Relaxed structures: amorphous Al45Sr27Si23Ba5 oxynitride with 32% N

A learned potential made each cell by melting and quenching, and DFT then relaxed it at 0 K.

A cell of the glass, with its volume free (Al20Ba2N18O37Si10Sr12), relaxed in r2SCAN+rVV10:
99
Lattice="11.2082 0 0 0 11.2082 0 0 0 11.2082" pbc="T T T"
Si 7.093 3.895 0.25
Al 5.664 6.875 0.255
O 9.173 9.788 0.324
O 10.158 6.588 0.44
Sr 3.525 9.915 0.6
O 6.437 5.363 0.657
Al 10.155 3.127 0.91
O 1.682 5.998 1.02
Al 7.859 1.42 1.375
Sr 11.115 0.014 1.453
N 5.021 0.387 1.535
O 4.148 3.509 1.524
Si 0.029 5.913 1.531
Al 3.843 1.732 1.561
O 6.965 2.96 1.587
O 4.987 7.933 1.589
Al 3.241 7.036 1.658
O 9.531 1.789 1.905
N 10.977 4.325 1.917
O 2.266 8.446 2.014
Sr 9.112 8.202 2.248
O 2.468 1.57 2.657
O 7.365 0.606 2.867
N 11.155 6.831 2.924
Si 5.778 0.167 3.023
Sr 1.978 4.084 2.989
Sr 5.908 4.58 3.041
O 3.61 6.02 3.035
O 7.119 7.173 2.992
Al 5.737 8.166 3.202
Al 1.057 8.239 3.317
O 0.111 9.764 3.416
O 5.844 9.838 3.584
Al 10.247 5.61 4.122
Sr 8.856 2.272 4.193
O 8.749 4.65 4.221
N 4.921 0.969 4.331
Al 3.067 1.289 4.299
Al 3.456 6.79 4.635
O 4.956 7.687 4.747
O 0.356 4.635 4.928
N 2.05 7.966 4.851
O 9.635 7.073 5.028
Al 0.307 10.592 4.996
O 1.974 0.152 5.111
O 2.851 2.839 5.181
O 10.371 0.685 5.271
Ba 7.293 6.382 5.414
N 5.545 3.457 5.52
Si 5.746 1.702 5.726
N 3.238 5.431 5.841
Sr 4.12 9.978 5.768
O 7.363 1.478 5.949
Si 3.96 3.86 5.96
Al 1.361 5.383 6.135
Sr 0.665 2.204 6.33
Si 1.36 8.289 6.369
N 11.201 9.373 6.395
Al 10.044 7.816 6.532
O 5.081 0.912 7.019
N 0.472 6.873 6.974
Sr 8.757 10.783 6.975
O 2.572 8.738 7.388
N 8.503 8.032 7.537
O 3.936 3.505 7.588
N 1.291 4.407 7.72
O 6.356 6.21 7.814
Ba 7.335 3.691 7.942
Sr 4.009 6.77 8.197
O 9.884 2.582 8.353
Si 2.575 3.548 8.489
Al 0.653 5.953 8.529
Si 7.577 7.046 8.566
N 1.707 2.105 8.702
Al 0.16 3.274 9.129
Sr 0.695 9.441 9.118
O 8.51 5.869 9.173
N 7.264 10.291 9.256
O 9.836 11.076 9.269
Sr 5.416 0.9 9.45
O 1.675 6.97 9.52
O 4.639 9.623 9.631
O 10.999 4.957 9.702
Si 6.164 9.184 9.658
Al 9.637 1.623 9.854
N 3.074 4.404 9.879
N 6.56 7.621 10
Si 8.552 10.671 10.321
Al 1.653 1.408 10.374
O 5.903 3.328 10.37
Al 9.494 5.417 10.509
Al 2.387 5.86 10.648
N 8.124 1.056 10.797
N 11.166 2.217 10.785
O 1.534 10.92 10.815
O 3.354 1.826 10.993
Al 4.188 3.503 10.968
N 8.722 3.866 11.037
O 3.897 6.634 11.163

A cell of the glass, with its volume free (Al20Ba2N18O39Si11Sr12), relaxed in r2SCAN+rVV10:
102
Lattice="11.203 0 0 0 11.203 0 0 0 11.203" pbc="T T T"
Al 4.212 2.315 0.112
Al 3.027 7.917 0.096
N 3.539 4.02 0.332
Al 7.192 2.48 0.361
O 7.201 4.282 0.616
O 8.576 1.619 0.931
O 3.21 1.118 0.982
Sr 5.292 10.541 1.017
O 5.696 1.967 1.056
O 6.326 8.048 1.091
O 1.549 8.4 1.235
Si 1.599 1.283 1.263
O 10.06 3.883 1.638
O 3.711 6.986 1.661
Al 2.584 4.23 1.858
Sr 8.635 6.015 1.903
Ba 9.005 10.204 1.866
N 1.346 2.819 1.978
N 1.13 5.416 2.193
Al 2 6.939 2.192
N 1.285 0.026 2.374
Al 9.077 2.543 2.367
Al 5.277 7.581 2.402
Si 0.238 4.017 2.57
Sr 5.781 4.133 2.675
Al 1.268 9.409 2.701
O 7.05 9.845 3.337
O 7.841 3.151 3.429
O 3.449 4.258 3.377
N 4.5 9.064 3.355
N 9.981 1.357 3.451
Si 0.148 0.349 3.593
N 6.452 6.61 3.571
O 1.832 7.943 3.692
N 9.337 7.759 4.027
N 11.155 9.907 3.984
Al 7.547 8.119 4.135
N 10.963 3.97 4.194
Ba 3.386 1.649 4.31
Si 5.717 9.783 4.4
Al 3.374 8.242 4.535
Si 10.651 2.427 4.747
O 0.81 1.329 4.805
Si 9.988 9.054 4.934
Al 3.842 4.759 5.027
Sr 0.322 6.251 5.065
O 5.302 3.817 5.161
N 5.272 11.193 5.193
Sr 7.741 1.032 5.252
N 3.852 6.6 5.303
Al 5.721 6.884 5.382
N 6.349 8.599 5.49
O 8.954 10.127 5.53
Sr 7.726 4.435 5.617
O 3.087 9.023 6.147
N 9.83 2.294 6.18
O 2.761 3.979 6.244
O 10.918 8.454 6.25
Al 4.213 10.55 6.589
Sr 0.771 10.933 6.66
O 6.424 6.086 6.772
O 3.026 0.59 6.916
Al 3.165 7.291 6.93
O 7.083 2.828 7.182
N 1.71 6.256 7.401
O 0.378 3.935 7.534
Si 1.887 4.585 7.492
Si 10.634 2.579 7.611
Sr 7.539 9.623 7.614
Sr 4.663 2.778 7.674
Si 10.555 8.587 7.902
O 4.412 7.431 8.109
O 5.047 10.146 8.051
O 10.121 10.096 8.135
O 9.315 7.589 8.169
O 0.331 1.446 8.323
O 7.98 0.686 8.381
Si 7.885 2.263 8.436
Al 5.981 6.428 8.444
O 9.428 2.882 8.755
O 0.686 8.363 8.799
O 2.592 4.138 8.933
O 7.738 5.581 9.16
Al 1.131 6.696 9.177
Al 4.808 8.825 9.151
O 6.447 8.007 9.363
Sr 2.653 0.151 9.496
N 5.124 5.113 9.486
Al 9.22 6.481 9.543
O 4.304 1.724 9.724
O 10.851 5.829 9.702
O 7.096 2.794 9.806
Sr 9.797 0.327 9.94
Al 6.72 4.574 10.138
Si 3.534 5.045 10.14
N 2.527 6.426 10.348
Sr 0.414 3.632 10.509
N 3.865 9.316 10.595
Al 7.322 8.339 10.892
O 8.749 7.302 11.049
O 7.762 10.029 10.956
O 0.754 1.128 11.09

A cell of the glass, with its volume free (Al20Ba3N18O38Si10Sr12), relaxed in r2SCAN+rVV10:
101
Lattice="11.2113 0 0 0 11.2113 0 0 0 11.2113" pbc="T T T"
Al 6.645 10.513 0.001
Si 6.308 2.35 0.065
N 1.76 6.585 0.276
O 10.487 8.05 0.286
O 5.516 9.184 0.275
O 2.26 9.893 0.304
Al 11.155 6.391 0.366
Al 1.615 0.27 0.576
N 5.604 0.839 0.631
N 8.224 9.98 0.825
Al 5.59 7.619 1.087
N 2.77 1.579 1.286
O 6.411 3.438 1.321
O 0.272 0.172 1.692
N 3.388 4.415 1.656
Al 2.872 6.185 1.682
Si 4.317 0.974 1.785
O 10.489 5.559 1.766
Al 2.221 3.138 2.123
O 4.156 7.325 2.077
Al 5.041 3.966 2.274
O 6.836 8.049 2.334
Ba 0.449 8.882 2.407
Si 7.942 9.318 2.387
Sr 7.752 1.557 2.605
O 4.019 10.886 2.645
O 4.79 2.163 2.971
Al 0.248 5.094 3.166
O 1.691 6.286 3.151
O 9.233 8.751 3.201
N 0.867 3.325 3.369
O 7.249 10.43 3.379
O 5.657 4.981 3.51
Ba 8.152 6.115 3.688
Sr 1.951 0.375 3.813
O 8.304 3.695 3.831
Sr 5.07 9.238 3.751
O 9.478 1.471 4.496
O 2.699 8.763 4.46
O 10.689 5.534 4.646
Al 2.418 6.944 4.604
Al 5.035 1.81 4.739
Al 10.948 2.421 4.679
O 6.732 1.65 5.049
Al 5.022 4.854 5.08
O 0.414 9.98 5.137
Al 8.175 2.682 5.205
Sr 9.065 10.386 5.179
O 4.106 0.445 5.344
O 3.588 5.874 5.314
O 4.414 3.259 5.538
O 1.069 1.702 5.623
Si 1.604 9.072 5.718
Sr 2.068 3.842 5.989
N 1.404 7.433 6.062
O 10.246 3.307 6.175
Al 10.147 5.159 6.237
O 6.129 5.52 6.241
N 8.728 6.166 6.828
O 2.335 9.906 6.943
Al 3.809 10.919 6.889
N 7.904 3.468 6.986
Si 7.423 5.14 7.231
O 5.157 9.777 7.202
N 8.023 9.264 7.328
N 0.295 5.307 7.494
Si 0.747 6.936 7.522
Sr 4.251 6.915 7.469
N 9.176 0.972 7.583
Si 9.342 2.657 7.605
Sr 0.646 0.592 7.706
Ba 6.121 1.726 7.866
Al 8.975 7.699 7.892
O 10.761 7.985 7.914
Si 6.513 9.43 8.129
O 3.583 0.767 8.247
Al 8.597 10.704 8.472
O 1.938 7.102 8.679
N 6.809 5.458 8.795
O 5.861 8.056 8.846
N 10.156 3.206 8.972
Si 11.179 4.527 9.02
O 3.888 5.4 9.335
N 6.841 10.647 9.311
O 1.498 4.255 9.571
Si 6.867 6.941 9.698
N 8.384 7.612 9.689
O 9.802 10.138 9.66
Al 2.316 5.829 9.948
Sr 0.809 8.969 9.917
Sr 3.06 2.485 10.027
N 5.499 3.094 10.033
Al 5.44 4.902 9.973
Sr 3.997 10.033 9.98
O 1.144 0.766 10.138
O 10.572 5.572 10.133
Al 9.086 8.884 10.797
Sr 10.045 1.014 10.943
Sr 8.458 4.564 10.853
O 7.921 2.052 11.12
N 6.106 6.309 11.101

A cell of the glass, with its volume free (Al20Ba2N18O37Si10Sr12), relaxed in r2SCAN+rVV10:
99
Lattice="11.1969 0 0 0 11.1969 0 0 0 11.1969" pbc="T T T"
O 0.004 1.767 0.021
O 4.828 4.553 0.393
Ba 7.568 5.205 0.423
Sr 6.116 10.481 0.373
Al 10.636 5.426 0.498
Sr 0.321 8.39 0.541
Si 5.301 2.947 0.732
Al 0.607 0.379 0.914
O 4.166 7.52 0.936
N 3.717 10.599 1.117
O 3.866 2.355 1.246
Sr 1.663 3.479 1.25
O 10.5 10.518 1.395
Al 4.524 5.872 1.556
Sr 9.135 1.88 1.695
O 6.469 3.045 1.848
N 9.532 4.453 1.829
N 0.411 6.066 2
Al 3.626 8.98 1.998
Al 3.407 0.866 2.197
N 1.568 1.135 2.381
O 3.146 5.391 2.47
O 2.089 8.276 2.491
O 5.938 6.138 2.608
Si 10.658 4.992 2.977
Al 1.873 6.574 2.988
N 4.993 9.066 3.199
O 0.497 3.742 3.402
Al 5.837 7.583 3.579
N 4.533 0.956 3.656
Sr 10.929 10.138 3.696
Al 0.84 2.018 3.854
O 7.851 1.808 3.951
Sr 7.74 4.462 4.065
Sr 3.794 3.768 4.24
N 10.465 1.248 4.266
Al 6.143 1.415 4.357
O 10.019 5.532 4.391
Al 4.729 10.452 4.371
O 1.861 6.176 4.731
O 9.063 9.278 4.919
Si 9.093 1.63 5.044
N 6.759 7.599 5.106
O 1.926 2.549 5.172
N 6.382 10.896 5.28
O 5.856 2.856 5.403
O 0.843 9.078 5.463
Al 7.456 9.289 5.452
O 4.533 6.015 5.629
O 3.439 10.15 5.56
O 9.23 3.169 5.845
Sr 10.26 7.495 5.88
Sr 0.338 4.212 6.094
Al 2.868 6.509 6.113
Si 5.988 6.563 6.174
Si 2.115 9.433 6.348
O 6.909 5.252 6.51
N 8.522 0.965 6.58
Sr 3.063 1.269 6.7
Si 7.003 0.201 6.84
N 2.773 8.051 7.103
Al 5.976 2.906 7.171
O 7.263 9.796 7.315
Si 9.049 2.449 7.4
O 2.073 5.573 7.469
O 5.782 7.437 7.543
O 1.841 10.581 7.477
N 5.826 0.989 7.762
Sr 4.636 9.681 7.802
O 9.432 5.905 7.888
Al 7.927 4.992 7.954
N 7.642 3.151 8.124
N 4.435 3.112 8.173
N 10.468 2.479 8.274
Al 1.731 7.148 8.332
O 0.077 7.581 8.304
O 9.083 8.491 8.728
Ba 10.827 10.946 8.703
Si 9.875 7.077 9.05
Al 7.815 9.612 9.047
Si 4.904 1.755 9.099
Si 6.092 7.114 9.108
O 7.145 5.924 9.205
O 3.672 0.737 9.478
Sr 3.079 4.609 9.468
O 4.703 6.571 9.691
N 7.93 0.038 9.81
Al 7.617 1.866 9.793
O 6.53 8.544 9.775
O 3.797 9.288 9.928
Al 10.498 2.918 10.07
O 2.093 7.007 10.059
N 5.859 2.074 10.528
Al 3.624 7.684 10.475
O 8.784 2.892 10.649
O 0.315 4.308 10.59
Al 3.04 10.706 10.618
N 9.852 6.692 10.67
O 1.314 10.596 10.767

A cell of the glass, with its volume free (Al19Ba2N17O37Si10Sr12), relaxed in r2SCAN+rVV10:
97
Lattice="11.0493 0 0 0 11.0493 0 0 0 11.0493" pbc="T T T"
O 1.205 6.332 0.053
Si 9.159 9.075 0.108
N 8.131 2.487 0.284
Sr 9.712 6.144 0.26
Al 1.107 4.604 0.422
Al 9.339 1.048 0.532
O 8.57 10.496 0.699
O 5.412 3.372 0.919
N 2.756 3.971 0.907
Al 6.575 2.033 1.09
O 5.852 0.492 1.174
O 10.057 8.289 1.242
Sr 1.367 8.978 1.161
Sr 3.555 1.322 1.45
N 3.821 6.482 1.465
O 10.887 4.276 1.556
O 10.401 1.333 1.842
O 6.876 5.207 2.09
Si 3.251 5.012 2.208
Si 5.832 4.002 2.415
Sr 8.785 3.887 2.534
O 3.418 9.232 2.625
Al 4.303 7.714 2.794
O 6.751 2.658 2.872
O 6.08 7.9 2.943
Sr 6.793 10.216 2.977
O 1.184 10.827 2.992
Al 10.011 7.97 3.051
Si 0.142 1 3.226
Al 0.59 3.993 3.2
N 4.44 4.317 3.31
N 1.947 5.112 3.313
O 0.72 7.899 3.263
O 9.078 9.372 3.424
O 1.083 2.326 3.509
N 9.044 6.503 3.701
Al 2.56 10.144 3.871
O 3.728 0.452 4.044
Al 7.209 7.001 3.993
Al 1.684 6.691 4.155
O 10.1 0.75 4.399
O 10.346 4.248 4.403
N 3.61 7.104 4.459
Al 4.506 5.493 4.826
O 6.297 5.585 4.873
Al 9.319 10.25 4.887
Si 9.913 5.76 5.036
Sr 3.095 2.778 5.099
Ba 7.842 2.357 5.52
N 0.347 6.529 5.541
N 7.678 10.718 5.538
Al 4.621 0.355 5.57
N 2.146 9.437 5.61
N 7.229 7.836 5.714
O 5.516 1.818 5.795
Al 3.751 8.347 5.876
O 5.148 9.685 5.885
Al 0.61 8.326 6.119
O 10.217 9.324 6.103
Si 6.885 9.394 6.286
O 3.919 4.79 6.381
N 8.773 5.343 6.378
Al 7.025 6.159 6.407
O 3.341 0.845 6.712
Al 1.932 10.878 6.869
O 0.552 0.801 7.222
N 3.605 7.457 7.429
Al 4.356 5.858 7.813
Sr 1.103 5.545 7.941
O 6.152 5.809 7.886
O 0.796 7.94 7.868
O 7.214 9.405 7.891
Sr 9.417 10.996 7.895
Si 8.989 4.685 7.96
Sr 9.21 7.841 8.017
Sr 5.202 1.72 8.265
N 8.33 3.199 8.266
Al 2.412 8.315 8.447
O 2.27 10.127 8.483
N 9.815 5.616 9.006
O 7.363 0.979 9.175
Sr 1.208 1.487 9.39
Si 8.35 2.193 9.628
N 3.662 5.414 9.569
O 4.481 10.861 9.618
O 3.579 2.514 9.731
O 1.38 3.889 9.847
O 9.991 9.394 9.821
O 9.864 1.405 9.891
Si 3.119 10.127 9.956
Si 3.083 3.934 10.232
N 3.013 8.437 10.227
Sr 6.505 10.003 10.152
Ba 6.174 5.905 10.728
O 7.967 7.994 10.802
Al 2.973 6.72 10.865
O 2.224 10.979 11.021

A cell of the glass, with its volume free (Al20Ba3N18O38Si10Sr12), relaxed in r2SCAN+rVV10:
101
Lattice="11.2465 0 0 0 11.2465 0 0 0 11.2465" pbc="T T T"
Al 10.637 5.536 0.068
O 2.085 6.214 0.092
O 8.844 5.792 0.283
N 10.907 7.377 0.289
O 2.443 9.146 0.388
Al 4.126 8.71 0.727
O 8.248 8.903 0.691
O 5.297 10.024 0.782
O 4.154 5.048 0.956
N 0.318 1.201 1.149
O 4.717 1.309 1.073
Al 8.836 10.488 1.149
Al 5.13 6.478 1.186
Al 1.058 2.948 1.258
N 7.444 3.323 1.383
O 11.073 4.309 1.353
N 7.408 0.408 1.457
Si 5.745 0.159 1.561
Al 7.94 5.033 1.638
O 6.601 6.146 2.047
O 4.369 7.751 2.202
Ba 2.622 0.026 2.42
Al 7.97 1.988 2.475
Si 10.71 0.879 2.639
N 2.196 2.89 2.614
Ba 4.932 3.427 2.62
N 9.885 10.598 2.644
Sr 11.228 7.006 2.743
Sr 6.744 8.697 2.677
Al 10.274 3.943 2.968
N 9.723 2.194 3.1
O 9.066 5.189 3.069
O 5.353 10.998 3.159
O 9.234 8.097 3.617
O 0.58 0.702 3.798
Si 1.812 3.658 4.02
O 0.398 4.567 4.006
O 1.676 8.025 4.045
Si 9.55 9.632 4.046
O 7.158 1.758 4.117
O 3.108 4.618 4.548
Al 5.752 0.593 4.651
Sr 3.849 7.15 4.727
Sr 7.821 6.367 4.871
O 6.11 8.252 4.909
O 8.214 10.143 4.864
N 4.747 2.042 5.079
O 10.756 9.769 5.137
Al 1.168 9.171 5.217
Al 1.307 0.823 5.339
Al 6.409 2.817 5.34
O 6.251 4.548 5.308
O 2.255 10.593 5.324
N 1.856 2.616 5.455
Al 3.603 3.257 5.687
Sr 9.333 1.384 5.758
Al 6.907 9.462 5.921
Sr 0.185 5.842 6.273
N 6.16 11.131 6.324
O 10.501 3.561 6.708
O 0.977 8.252 6.714
O 0.318 0.928 6.784
O 9.233 6.707 6.916
Al 0.73 2.665 6.988
N 7.015 2.655 7.086
O 4.269 4.108 7.138
Al 6.14 4.406 7.142
O 3.597 8.43 7.144
Sr 3.827 10.806 7.184
O 7.185 8.529 7.39
N 2.39 6.088 7.53
Si 6.879 0.953 7.576
Si 2.195 7.764 7.731
O 8.372 0.341 7.863
N 6.946 5.782 7.94
Si 8.015 7.163 7.967
Ba 10.382 9.74 8.129
Si 2.954 4.633 8.175
N 1.861 3.311 8.268
Sr 9.112 4.336 8.429
Sr 4.892 6.95 8.72
O 6.095 0.891 9.026
N 1.752 8.411 9.234
N 8.583 7.827 9.392
O 3.475 10.965 9.508
N 3.852 4.776 9.599
Al 0.701 3.46 9.682
O 11.078 4.985 9.729
Sr 6.932 9.701 9.848
N 10.637 2.25 9.95
Sr 4.068 1.95 10.006
Al 2.154 10.026 10.023
O 0.696 10.974 10.089
Sr 8.001 1.934 10.582
Si 10.961 0.837 10.796
Al 1.308 7.685 10.854
O 9.521 11.225 10.946
Si 3.028 4.958 11.023
O 5.071 7.564 11
O 1.995 3.56 11.082
Al 9.116 7.59 11.076
